Relaxed point defects in ScAlNi (Cmcm)

Each is one defect in a periodic cell, named by the atoms that it adds and removes. Nearby atoms may have rearranged, and its site needn't be the most stable one. Unless it was free, the lattice is the bulk crystal's, which may come from another functional.

One Sc vacancy (Al16Ni16Sc15), relaxed in r2SCAN:
47
Lattice="-5.1453 0 8.2588 -5.1453 0 -8.2588 5.1453 -8.6685 0" pbc="T T T"
Al 0 -8.623 -8.198
Ni -1.336 -8.057 -6.161
Al -2.654 -5.931 -6.188
Ni -3.879 -3.65 -6.178
Al -5.145 -1.597 -6.178
Sc 0 -5.801 -5.146
Sc -2.555 -1.415 -4.697
Al 0 -8.653 -4.137
Al -2.55 -4.337 -4.137
Sc -2.553 -7.25 -3.559
Sc -5.145 -2.854 -3.481
Al 0 -7.03 -2.115
Ni -3.826 -4.995 -2.14
Al -2.576 -2.737 -2.054
Ni -6.445 -0.633 -2.089
Ni -3.846 -0.633 -2.089
Ni -1.289 -4.997 -2.023
Ni 1.289 -4.997 -2.023
Ni -1.285 -0.641 -2.015
Sc -2.637 -7.197 -0.496
Sc 2.637 -7.197 -0.496
Sc 0 -2.887 -0.534
Sc -5.145 -3.37 -0.339
Al -5.145 -0.041 -0.056
Al -2.506 -4.329 0.029
Al 2.506 -4.329 0.029
Sc 0 -5.764 0.515
Sc -7.69 -1.391 0.489
Sc -2.601 -1.391 0.489
Ni -1.273 -8.014 2.033
Ni 1.273 -8.014 2.033
Ni -3.809 -8.057 2.097
Al -2.491 -5.931 2.07
Ni -1.267 -3.65 2.08
Ni -6.488 -3.611 2.084
Ni -3.803 -3.611 2.084
Al -5.145 -1.593 2.054
Sc 0 -5.689 3.625
Sc -2.59 -1.415 3.562
Al 0 -8.665 4.147
Al -2.595 -4.337 4.122
Sc -2.592 -7.25 4.7
Sc -5.145 -3.007 4.683
Ni -1.319 -4.995 6.119
Al 0 -7.025 6.228
Al -2.569 -2.737 6.205
Ni -3.86 -0.641 6.244

One Ni vacancy (Al16Ni15Sc16), relaxed in r2SCAN:
47
Lattice="-5.1453 0 8.2588 -5.1453 0 -8.2588 5.1453 -8.6685 0" pbc="T T T"
Ni -1.278 -7.985 -6.194
Al -2.577 -5.939 -6.194
Ni -3.864 -3.658 -6.194
Al -5.155 -1.582 -6.194
Sc -0.027 -5.746 -4.666
Sc -2.574 -1.405 -4.677
Al 0.002 -8.664 -4.128
Al -2.572 -4.339 -4.124
Sc -2.578 -7.245 -3.551
Sc -5.152 -2.938 -3.638
Al -0.008 -7.081 -2.059
Ni -1.281 -5.019 -2.076
Ni 1.286 -5.004 -2.097
Al -2.589 -2.747 -2.057
Ni -6.433 -0.686 -2.064
Ni -3.86 -0.67 -2.07
Ni -1.288 -0.686 -2.065
Ni -3.86 -5.004 -2.032
Sc 2.567 -7.245 -0.579
Sc -5.182 -2.907 -0.64
Sc -2.578 -7.251 -0.512
Sc -0.006 -2.938 -0.491
Al -5.143 -8.664 -0.001
Al -2.533 -4.34 -0.008
Al 2.573 -4.339 -0.005
Al -5.144 -0.013 0.01
Sc 0.015 -5.754 0.544
Sc -5.173 -5.746 0.536
Sc -7.719 -1.405 0.548
Sc -2.551 -1.359 0.51
Ni -3.866 -7.955 2.065
Ni -1.281 -8.008 2.065
Ni 1.3 -8.038 2.065
Al -2.524 -5.936 2.065
Ni -6.451 -3.675 2.065
Ni -1.283 -3.677 2.065
Al -5.157 -1.65 2.065
Sc 0.015 -5.754 3.585
Sc -2.551 -1.359 3.62
Al -2.533 -4.34 4.137
Al -5.144 -0.013 4.119
Sc -2.578 -7.251 4.641
Sc -5.182 -2.907 4.77
Al -0.008 -7.081 6.188
Ni -1.281 -5.019 6.206
Al -2.589 -2.747 6.186
Ni -3.86 -0.67 6.199

One Al vacancy (Al15Ni16Sc16), relaxed in r2SCAN:
47
Lattice="-5.1453 0 8.2588 -5.1453 0 -8.2588 5.1453 -8.6685 0" pbc="T T T"
Ni -1.292 -8.01 -6.194
Al -2.568 -5.926 -6.194
Ni -3.85 -3.66 -6.194
Al -5.145 -1.608 -6.194
Sc 0 -5.75 -4.654
Sc -2.586 -1.413 -4.686
Al -2.576 -4.332 -4.127
Al -5.145 -0.008 -4.121
Sc -2.58 -7.273 -3.591
Sc -5.145 -2.923 -3.527
Ni -3.862 -5.003 -2.057
Ni -1.283 -5.003 -2.072
Ni 1.283 -5.003 -2.072
Al -2.573 -2.745 -2.065
Ni -1.279 -0.686 -2.1
Al 0 -7.087 -2.045
Ni -6.425 -0.686 -2.03
Ni -3.866 -0.686 -2.03
Sc 0 -2.923 -0.603
Sc -2.566 -7.273 -0.538
Sc 2.566 -7.273 -0.538
Sc -5.145 -2.922 -0.42
Al -2.569 -4.332 -0.002
Al 2.569 -4.332 -0.002
Al 0 -0.008 -0.009
Al 0 -8.66 0.078
Sc -5.145 -5.75 0.525
Sc 0 -5.722 0.537
Sc -7.732 -1.413 0.557
Sc -2.559 -1.413 0.557
Ni -3.853 -8.01 2.065
Ni -1.284 -7.96 2.065
Ni 1.284 -7.96 2.065
Al -2.577 -5.926 2.065
Ni -6.4 -3.695 2.065
Ni -3.891 -3.695 2.065
Ni -1.295 -3.66 2.065
Sc 0 -5.722 3.592
Sc -2.559 -1.413 3.573
Al 0 -8.66 4.051
Al -2.569 -4.332 4.131
Sc -5.145 -2.922 4.549
Sc -2.566 -7.273 4.668
Al 0 -7.087 6.174
Ni -1.283 -5.003 6.202
Al -2.573 -2.745 6.194
Ni -3.866 -0.686 6.159
